Relaxed structures from a DFT study of interstitial Ni at the threading mixed (a+c) dislocation in GaN (P63mc)

They can include metastable forms and reference structures, such as a clean host or a free molecule. Learned potentials proposed many of the starting structures, and made any amorphous part.

The defect in the perfect supercell (Ga336N336Ni), relaxed in r2SCAN:
673
Lattice="17.5099 -19.2996 0 20.6935 19.2996 0 0 0 10.3674" pbc="T T T"
Ga 15.837 -14.798 0.04
Ga 19.185 -14.8 0.04
Ga 14.275 -11.939 -0.001
Ga 15.878 -9.12 0.005
Ga 19.141 -9.121 0.005
Ga 14.31 -6.404 0
Ga 17.51 -6.408 0.002
Ga 20.71 -6.404 0
Ga 17.503 -11.643 0.168
N 17.51 -17.48 1.94
N 22.291 -14.706 1.942
N 11.134 -11.945 1.949
N 23.886 -11.944 1.948
N 9.548 -9.189 1.949
N 12.729 -9.183 1.949
N 22.291 -9.182 1.949
N 25.472 -9.187 1.949
N 7.958 -6.435 1.949
N 11.139 -6.429 1.95
N 27.063 -6.432 1.949
N 30.244 -6.437 1.948
N 6.368 -3.682 1.948
N 9.549 -3.675 1.949
N 25.472 -3.673 1.949
N 28.653 -3.678 1.948
N 31.835 -3.683 1.948
N 1.593 -0.934 1.946
N 4.778 -0.93 1.947
N 7.959 -0.921 1.948
N 11.141 -0.916 1.949
N 14.325 -0.914 1.95
N 20.695 -0.914 1.95
N 23.88 -0.915 1.949
N 27.062 -0.919 1.948
N 30.244 -0.923 1.948
N 33.425 -0.931 1.947
N 36.61 -0.934 1.946
N 3.188 1.822 1.946
N 6.369 1.835 1.947
N 9.551 1.839 1.948
N 12.734 1.84 1.949
N 15.918 1.841 1.949
N 19.102 1.841 1.949
N 22.286 1.84 1.949
N 25.47 1.839 1.948
N 28.652 1.837 1.948
N 31.834 1.833 1.947
N 35.015 1.822 1.946
N 7.963 4.596 1.947
N 11.144 4.596 1.948
N 14.327 4.596 1.948
N 17.51 4.596 1.949
N 20.694 4.595 1.948
N 23.877 4.595 1.948
N 27.059 4.595 1.948
N 30.241 4.594 1.947
N 33.423 4.592 1.942
N 9.555 7.353 1.948
N 12.736 7.352 1.948
N 15.919 7.351 1.948
N 19.102 7.35 1.948
N 22.285 7.35 1.948
N 25.467 7.351 1.948
N 28.648 7.352 1.948
N 11.144 10.109 1.948
N 14.327 10.107 1.948
N 17.51 10.105 1.948
N 20.693 10.105 1.948
N 23.876 10.105 1.948
N 27.059 10.107 1.948
N 15.918 12.86 1.948
N 19.101 12.859 1.947
N 22.285 12.859 1.947
N 25.469 12.861 1.948
N 17.509 15.613 1.947
N 20.693 15.613 1.947
N 23.878 15.614 1.947
N 15.905 -14.721 1.972
N 19.115 -14.721 1.972
N 14.316 -11.938 1.952
N 17.509 -11.873 2.049
N 20.703 -11.938 1.951
N 15.91 -9.163 1.957
N 19.11 -9.163 1.957
N 14.318 -6.418 1.953
N 17.51 -6.419 1.956
N 20.702 -6.417 1.953
N 23.882 -6.428 1.95
N 12.73 -3.668 1.95
N 15.916 -3.667 1.952
N 19.104 -3.667 1.952
N 22.29 -3.667 1.95
N 17.51 -0.914 1.95
Ga 14.306 -15.642 2.595
Ga 17.51 -15.642 2.579
Ga 20.715 -15.642 2.595
Ga 12.724 -12.87 2.584
Ga 15.904 -12.867 2.582
Ga 19.114 -12.867 2.58
Ga 22.295 -12.869 2.583
Ga 11.139 -10.108 2.588
Ga 14.321 -10.098 2.591
Ga 20.699 -10.098 2.59
Ga 23.881 -10.107 2.588
Ga 27.063 -10.109 2.587
Ga 17.51 -10.029 2.65
Ga 9.549 -7.352 2.588
Ga 25.472 -7.35 2.588
Ga 28.653 -7.354 2.587
Ga 12.729 -7.345 2.59
Ga 15.91 -7.325 2.598
Ga 19.11 -7.325 2.598
Ga 22.291 -7.345 2.59
Ga 4.776 -4.601 2.587
Ga 7.959 -4.598 2.587
Ga 11.14 -4.591 2.589
Ga 14.322 -4.581 2.592
Ga 17.51 -4.58 2.592
Ga 20.699 -4.581 2.592
Ga 23.88 -4.59 2.589
Ga 27.062 -4.595 2.588
Ga 30.243 -4.599 2.587
Ga 3.186 -1.848 2.586
Ga 6.37 -1.845 2.587
Ga 9.551 -1.837 2.587
Ga 12.732 -1.831 2.589
Ga 15.918 -1.829 2.59
Ga 19.103 -1.829 2.59
Ga 22.288 -1.831 2.589
Ga 25.47 -1.836 2.588
Ga 28.652 -1.84 2.587
Ga 31.833 -1.846 2.587
Ga 35.017 -1.849 2.586
Ga 1.595 0.905 2.583
Ga 4.781 0.907 2.587
Ga 7.961 0.917 2.586
Ga 11.142 0.922 2.587
Ga 14.326 0.923 2.588
Ga 17.51 0.924 2.588
Ga 20.694 0.924 2.588
Ga 23.878 0.922 2.588
Ga 27.061 0.919 2.587
Ga 30.242 0.915 2.586
Ga 33.422 0.907 2.587
Ga 36.608 0.905 2.583
Ga 6.372 3.674 2.584
Ga 9.553 3.676 2.587
Ga 12.735 3.678 2.587
Ga 15.918 3.678 2.588
Ga 19.102 3.678 2.588
Ga 22.285 3.677 2.587
Ga 25.468 3.676 2.587
Ga 28.65 3.674 2.586
Ga 31.831 3.672 2.584
Ga 7.965 6.433 2.587
Ga 11.145 6.433 2.587
Ga 14.327 6.433 2.587
Ga 17.51 6.433 2.587
Ga 20.693 6.433 2.587
Ga 23.876 6.432 2.587
Ga 27.058 6.432 2.587
Ga 30.239 6.432 2.587
Ga 12.735 9.189 2.587
Ga 15.918 9.188 2.587
Ga 19.102 9.188 2.587
Ga 22.285 9.187 2.587
Ga 25.468 9.188 2.587
Ga 28.651 9.189 2.587
Ga 14.326 11.944 2.587
Ga 17.509 11.942 2.587
Ga 20.693 11.942 2.586
Ga 23.877 11.943 2.587
Ga 27.06 11.944 2.587
Ga 15.916 14.698 2.586
Ga 19.101 14.696 2.586
Ga 22.286 14.697 2.586
Ga 20.693 17.45 2.585
N 14.312 -15.637 4.538
N 17.51 -15.638 4.525
N 20.708 -15.636 4.538
N 12.727 -12.87 4.535
N 15.913 -12.868 4.531
N 19.107 -12.868 4.53
N 22.293 -12.869 4.534
N 11.142 -10.108 4.541
N 14.327 -10.098 4.54
N 20.694 -10.097 4.54
N 23.878 -10.107 4.541
N 27.061 -10.109 4.54
N 9.551 -7.352 4.541
N 25.47 -7.351 4.541
N 28.652 -7.354 4.54
N 12.733 -7.347 4.543
N 15.915 -7.336 4.549
N 19.105 -7.336 4.549
N 22.287 -7.346 4.543
N 4.777 -4.601 4.539
N 7.96 -4.598 4.54
N 11.142 -4.592 4.542
N 14.324 -4.585 4.544
N 17.51 -4.584 4.545
N 20.696 -4.584 4.544
N 23.878 -4.591 4.542
N 27.061 -4.595 4.54
N 30.242 -4.599 4.54
N 3.186 -1.847 4.538
N 6.37 -1.844 4.539
N 9.552 -1.838 4.54
N 12.734 -1.833 4.542
N 15.918 -1.831 4.542
N 19.102 -1.831 4.542
N 22.287 -1.832 4.542
N 25.469 -1.836 4.541
N 28.651 -1.84 4.54
N 31.833 -1.845 4.539
N 35.017 -1.847 4.538
N 1.595 0.908 4.535
N 4.781 0.91 4.539
N 7.961 0.917 4.539
N 11.143 0.921 4.54
N 14.326 0.923 4.541
N 17.51 0.923 4.541
N 20.694 0.923 4.541
N 23.877 0.922 4.541
N 27.06 0.919 4.54
N 30.242 0.915 4.539
N 33.423 0.909 4.539
N 36.608 0.908 4.535
N 6.371 3.674 4.538
N 9.553 3.676 4.54
N 12.736 3.677 4.54
N 15.918 3.678 4.54
N 19.102 3.678 4.541
N 22.285 3.677 4.54
N 25.468 3.676 4.54
N 28.65 3.674 4.539
N 31.832 3.673 4.538
N 7.963 6.433 4.54
N 11.145 6.433 4.54
N 14.327 6.433 4.54
N 17.51 6.433 4.54
N 20.693 6.433 4.54
N 23.876 6.432 4.54
N 27.059 6.432 4.54
N 30.241 6.432 4.54
N 12.734 9.189 4.54
N 15.918 9.188 4.54
N 19.101 9.188 4.54
N 22.285 9.188 4.54
N 25.469 9.188 4.54
N 28.652 9.189 4.54
N 14.325 11.944 4.54
N 17.509 11.943 4.539
N 20.693 11.943 4.539
N 23.877 11.943 4.54
N 27.061 11.945 4.54
N 15.916 14.698 4.539
N 19.101 14.698 4.539
N 22.286 14.698 4.539
N 20.693 17.453 4.538
N 17.51 -10.072 4.574
Ga 17.51 -17.476 5.17
Ga 15.914 -14.719 5.154
Ga 19.106 -14.718 5.152
Ga 22.29 -14.706 5.18
Ga 11.139 -11.948 5.178
Ga 14.317 -11.942 5.163
Ga 17.51 -11.936 5.153
Ga 20.703 -11.941 5.162
Ga 23.881 -11.947 5.178
Ga 9.549 -9.191 5.179
Ga 12.73 -9.186 5.182
Ga 15.907 -9.171 5.198
Ga 19.113 -9.171 5.198
Ga 22.29 -9.185 5.181
Ga 25.471 -9.189 5.179
Ga 7.958 -6.435 5.179
Ga 11.14 -6.43 5.181
Ga 14.32 -6.421 5.184
Ga 17.51 -6.42 5.186
Ga 20.7 -6.42 5.183
Ga 23.881 -6.429 5.181
Ga 27.062 -6.433 5.179
Ga 30.244 -6.436 5.179
Ga 6.368 -3.681 5.178
Ga 9.549 -3.675 5.179
Ga 12.731 -3.669 5.181
Ga 15.917 -3.667 5.182
Ga 19.103 -3.667 5.182
Ga 22.289 -3.668 5.181
Ga 25.471 -3.674 5.18
Ga 28.653 -3.678 5.179
Ga 31.835 -3.682 5.178
Ga 1.593 -0.929 5.176
Ga 4.778 -0.927 5.177
Ga 7.959 -0.921 5.178
Ga 11.141 -0.916 5.179
Ga 14.325 -0.914 5.18
Ga 17.51 -0.913 5.181
Ga 20.695 -0.914 5.181
Ga 23.879 -0.915 5.18
Ga 27.061 -0.919 5.179
Ga 30.244 -0.922 5.178
Ga 33.425 -0.928 5.177
Ga 36.61 -0.93 5.176
Ga 3.187 1.826 5.178
Ga 6.369 1.835 5.177
Ga 9.551 1.839 5.178
Ga 12.734 1.84 5.179
Ga 15.918 1.841 5.18
Ga 19.102 1.841 5.18
Ga 22.286 1.84 5.18
Ga 25.47 1.839 5.179
Ga 28.652 1.837 5.178
Ga 31.834 1.834 5.177
Ga 35.016 1.825 5.178
Ga 7.961 4.595 5.178
Ga 11.144 4.596 5.179
Ga 14.327 4.596 5.179
Ga 17.51 4.596 5.179
Ga 20.694 4.596 5.179
Ga 23.877 4.595 5.179
Ga 27.06 4.594 5.179
Ga 30.242 4.593 5.178
Ga 33.423 4.593 5.18
Ga 9.553 7.353 5.179
Ga 12.736 7.352 5.179
Ga 15.918 7.351 5.179
Ga 19.102 7.351 5.179
Ga 22.285 7.351 5.179
Ga 25.468 7.351 5.179
Ga 28.65 7.351 5.179
Ga 11.143 10.108 5.179
Ga 14.326 10.107 5.179
Ga 17.51 10.106 5.178
Ga 20.693 10.106 5.178
Ga 23.877 10.106 5.178
Ga 27.06 10.107 5.179
Ga 15.917 12.861 5.178
Ga 19.101 12.861 5.178
Ga 22.285 12.861 5.178
Ga 25.469 12.862 5.178
Ga 17.509 15.615 5.177
Ga 20.693 15.615 5.177
Ga 23.878 15.616 5.178
N 17.51 -17.484 7.119
N 15.907 -14.732 7.093
N 19.113 -14.732 7.092
N 22.289 -14.706 7.133
N 11.135 -11.947 7.13
N 14.305 -11.933 7.107
N 17.51 -11.924 7.096
N 20.715 -11.932 7.106
N 23.885 -11.945 7.13
N 9.548 -9.19 7.132
N 12.729 -9.184 7.135
N 15.911 -9.175 7.147
N 19.108 -9.174 7.147
N 22.29 -9.183 7.135
N 25.472 -9.188 7.132
N 7.958 -6.435 7.132
N 11.139 -6.429 7.133
N 14.321 -6.422 7.135
N 17.51 -6.422 7.139
N 20.699 -6.421 7.135
N 23.881 -6.428 7.134
N 27.063 -6.432 7.132
N 30.244 -6.437 7.132
N 6.368 -3.682 7.131
N 9.549 -3.675 7.132
N 12.731 -3.669 7.133
N 15.917 -3.668 7.135
N 19.103 -3.668 7.135
N 22.29 -3.669 7.134
N 25.471 -3.674 7.133
N 28.653 -3.678 7.132
N 31.835 -3.683 7.131
N 1.593 -0.934 7.128
N 4.778 -0.93 7.129
N 7.959 -0.921 7.131
N 11.141 -0.916 7.132
N 14.325 -0.915 7.133
N 17.51 -0.914 7.134
N 20.695 -0.914 7.133
N 23.879 -0.916 7.133
N 27.061 -0.919 7.132
N 30.243 -0.923 7.131
N 33.425 -0.931 7.129
N 36.61 -0.934 7.128
N 3.188 1.821 7.128
N 6.369 1.835 7.13
N 9.551 1.838 7.131
N 12.734 1.84 7.132
N 15.918 1.84 7.133
N 19.102 1.84 7.133
N 22.286 1.84 7.133
N 25.47 1.839 7.132
N 28.652 1.836 7.131
N 31.834 1.833 7.13
N 35.015 1.821 7.129
N 7.962 4.595 7.131
N 11.144 4.596 7.132
N 14.327 4.596 7.132
N 17.51 4.595 7.132
N 20.694 4.595 7.132
N 23.877 4.595 7.132
N 27.059 4.594 7.132
N 30.241 4.593 7.131
N 33.424 4.593 7.133
N 9.555 7.353 7.131
N 12.736 7.352 7.132
N 15.919 7.351 7.132
N 19.102 7.35 7.132
N 22.285 7.35 7.132
N 25.467 7.351 7.132
N 28.648 7.352 7.131
N 11.144 10.109 7.132
N 14.327 10.107 7.132
N 17.51 10.105 7.131
N 20.693 10.105 7.131
N 23.876 10.105 7.131
N 27.059 10.107 7.132
N 15.918 12.86 7.131
N 19.101 12.859 7.131
N 22.285 12.859 7.131
N 25.469 12.861 7.131
N 17.509 15.613 7.13
N 20.693 15.613 7.13
N 23.878 15.614 7.13
Ga 17.51 -15.639 7.743
Ga 15.89 -12.877 7.716
Ga 19.132 -12.878 7.715
Ga 14.323 -15.637 7.763
Ga 20.697 -15.637 7.763
Ga 12.729 -12.866 7.771
Ga 22.291 -12.865 7.771
Ga 11.139 -10.109 7.77
Ga 14.321 -10.106 7.772
Ga 17.51 -10.102 7.762
Ga 20.699 -10.105 7.771
Ga 23.881 -10.108 7.77
Ga 27.063 -10.109 7.771
Ga 9.549 -7.352 7.771
Ga 25.471 -7.35 7.771
Ga 28.653 -7.354 7.771
Ga 12.731 -7.346 7.773
Ga 15.914 -7.334 7.775
Ga 19.106 -7.334 7.776
Ga 22.29 -7.345 7.773
Ga 4.777 -4.602 7.77
Ga 7.959 -4.598 7.771
Ga 11.141 -4.592 7.772
Ga 14.323 -4.584 7.773
Ga 17.51 -4.583 7.775
Ga 20.698 -4.583 7.773
Ga 23.88 -4.59 7.772
Ga 27.062 -4.595 7.771
Ga 30.243 -4.599 7.77
Ga 3.186 -1.848 7.768
Ga 6.37 -1.845 7.769
Ga 9.551 -1.838 7.771
Ga 12.733 -1.832 7.772
Ga 15.918 -1.83 7.773
Ga 19.103 -1.83 7.773
Ga 22.288 -1.831 7.772
Ga 25.47 -1.836 7.771
Ga 28.652 -1.84 7.77
Ga 31.833 -1.846 7.769
Ga 35.017 -1.849 7.768
Ga 1.594 0.905 7.765
Ga 4.781 0.907 7.768
Ga 7.961 0.917 7.77
Ga 11.143 0.921 7.771
Ga 14.326 0.923 7.772
Ga 17.51 0.924 7.772
Ga 20.694 0.923 7.772
Ga 23.878 0.922 7.771
Ga 27.06 0.919 7.771
Ga 30.242 0.915 7.77
Ga 33.422 0.907 7.768
Ga 36.609 0.905 7.765
Ga 6.371 3.673 7.769
Ga 9.553 3.676 7.77
Ga 12.735 3.678 7.771
Ga 15.918 3.678 7.771
Ga 19.102 3.678 7.771
Ga 22.285 3.677 7.771
Ga 25.468 3.676 7.771
Ga 28.65 3.674 7.77
Ga 31.832 3.672 7.769
Ga 7.964 6.433 7.769
Ga 11.145 6.433 7.77
Ga 14.327 6.433 7.771
Ga 17.51 6.433 7.771
Ga 20.693 6.432 7.771
Ga 23.876 6.432 7.771
Ga 27.058 6.432 7.77
Ga 30.239 6.432 7.769
Ga 12.735 9.189 7.771
Ga 15.918 9.188 7.77
Ga 19.102 9.188 7.77
Ga 22.285 9.187 7.77
Ga 25.468 9.188 7.77
Ga 28.651 9.189 7.77
Ga 14.326 11.944 7.77
Ga 17.509 11.942 7.77
Ga 20.693 11.942 7.77
Ga 23.877 11.943 7.77
Ga 27.06 11.944 7.77
Ga 15.916 14.697 7.769
Ga 19.101 14.696 7.769
Ga 22.286 14.697 7.769
Ga 20.693 17.45 7.767
Ni 17.513 -13.448 9.512
N 14.279 -15.687 9.717
N 17.51 -15.701 9.704
N 20.742 -15.689 9.717
N 15.694 -12.972 9.662
N 19.332 -12.978 9.658
N 12.691 -12.866 9.723
N 22.329 -12.865 9.723
N 11.135 -10.106 9.724
N 14.32 -10.094 9.729
N 20.7 -10.093 9.728
N 23.885 -10.104 9.724
N 27.064 -10.109 9.724
N 17.509 -9.957 9.725
N 9.549 -7.351 9.724
N 28.652 -7.354 9.724
N 12.73 -7.342 9.727
N 15.905 -7.303 9.728
N 19.115 -7.304 9.728
N 22.29 -7.341 9.727
N 25.472 -7.349 9.724
N 4.778 -4.604 9.723
N 7.962 -4.599 9.723
N 11.141 -4.591 9.725
N 14.321 -4.574 9.726
N 17.51 -4.575 9.728
N 20.7 -4.574 9.726
N 23.88 -4.589 9.725
N 27.061 -4.595 9.724
N 30.241 -4.601 9.723
N 3.19 -1.855 9.721
N 6.376 -1.851 9.722
N 31.827 -1.851 9.722
N 35.013 -1.856 9.721
N 9.553 -1.838 9.724
N 12.733 -1.829 9.725
N 15.918 -1.827 9.726
N 19.103 -1.827 9.726
N 22.288 -1.828 9.725
N 25.469 -1.836 9.724
N 28.65 -1.841 9.723
N 1.602 0.885 9.719
N 4.795 0.891 9.72
N 7.965 0.915 9.723
N 11.145 0.921 9.724
N 14.327 0.924 9.725
N 17.511 0.925 9.725
N 20.694 0.924 9.725
N 23.877 0.923 9.724
N 27.058 0.918 9.723
N 30.238 0.913 9.723
N 33.409 0.891 9.72
N 36.601 0.886 9.719
N 6.382 3.669 9.722
N 9.557 3.675 9.723
N 12.737 3.677 9.724
N 15.919 3.678 9.724
N 19.102 3.678 9.724
N 22.285 3.678 9.724
N 25.467 3.676 9.723
N 28.646 3.673 9.723
N 31.822 3.667 9.722
N 7.977 6.432 9.722
N 11.15 6.433 9.723
N 14.329 6.433 9.724
N 17.511 6.433 9.724
N 20.693 6.433 9.724
N 23.875 6.432 9.723
N 27.054 6.431 9.723
N 30.227 6.43 9.722
N 12.736 9.189 9.724
N 15.918 9.188 9.723
N 19.101 9.187 9.723
N 22.285 9.187 9.723
N 25.468 9.188 9.723
N 28.649 9.189 9.724
N 14.325 11.943 9.723
N 17.509 11.942 9.723
N 20.693 11.941 9.723
N 23.877 11.942 9.723
N 27.061 11.944 9.723
N 15.914 14.695 9.723
N 19.1 14.694 9.722
N 22.286 14.694 9.722
N 20.693 17.443 9.721
Ga 17.51 -17.516 10.354
Ga 22.302 -14.709 10.353
Ga 11.117 -11.946 10.362
Ga 20.743 -11.939 10.365
Ga 23.903 -11.945 10.362
Ga 9.545 -9.189 10.363
Ga 12.721 -9.18 10.363
Ga 22.299 -9.18 10.363
Ga 25.475 -9.186 10.363
Ga 7.957 -6.436 10.363
Ga 11.136 -6.428 10.364
Ga 23.884 -6.426 10.364
Ga 27.063 -6.432 10.363
Ga 30.244 -6.437 10.362
Ga 6.37 -3.685 10.362
Ga 9.549 -3.675 10.363
Ga 12.728 -3.664 10.365
Ga 15.916 -3.662 10.366
Ga 19.105 -3.662 10.366
Ga 22.293 -3.663 10.365
Ga 25.472 -3.673 10.363
Ga 28.653 -3.678 10.362
Ga 31.833 -3.686 10.362
Ga 1.596 -0.946 10.36
Ga 4.784 -0.94 10.361
Ga 7.961 -0.922 10.362
Ga 11.141 -0.915 10.363
Ga 14.325 -0.912 10.364
Ga 17.51 -0.911 10.364
Ga 20.696 -0.912 10.364
Ga 23.88 -0.914 10.364
Ga 27.061 -0.919 10.363
Ga 30.242 -0.924 10.361
Ga 33.419 -0.94 10.361
Ga 36.607 -0.946 10.359
Ga 3.203 1.79 10.36
Ga 6.373 1.831 10.36
Ga 9.553 1.838 10.362
Ga 12.735 1.841 10.363
Ga 15.918 1.842 10.363
Ga 19.102 1.842 10.363
Ga 22.286 1.841 10.363
Ga 25.469 1.839 10.363
Ga 28.65 1.836 10.362
Ga 31.83 1.83 10.36
Ga 35.001 1.791 10.36
Ga 7.967 4.594 10.361
Ga 11.146 4.596 10.362
Ga 14.328 4.596 10.363
Ga 17.511 4.596 10.363
Ga 20.693 4.596 10.363
Ga 23.876 4.595 10.363
Ga 27.057 4.594 10.362
Ga 30.236 4.592 10.361
Ga 33.412 4.59 10.354
Ga 9.561 7.353 10.362
Ga 12.738 7.352 10.363
Ga 15.919 7.351 10.363
Ga 19.102 7.351 10.363
Ga 22.284 7.35 10.363
Ga 25.465 7.351 10.363
Ga 28.642 7.351 10.362
Ga 11.145 10.109 10.363
Ga 14.327 10.106 10.362
Ga 17.51 10.105 10.362
Ga 20.693 10.105 10.362
Ga 23.876 10.105 10.362
Ga 27.058 10.107 10.362
Ga 15.917 12.859 10.362
Ga 19.101 12.858 10.362
Ga 22.285 12.858 10.362
Ga 25.469 12.86 10.362
Ga 17.507 15.61 10.361
Ga 20.693 15.609 10.361
Ga 23.879 15.61 10.361
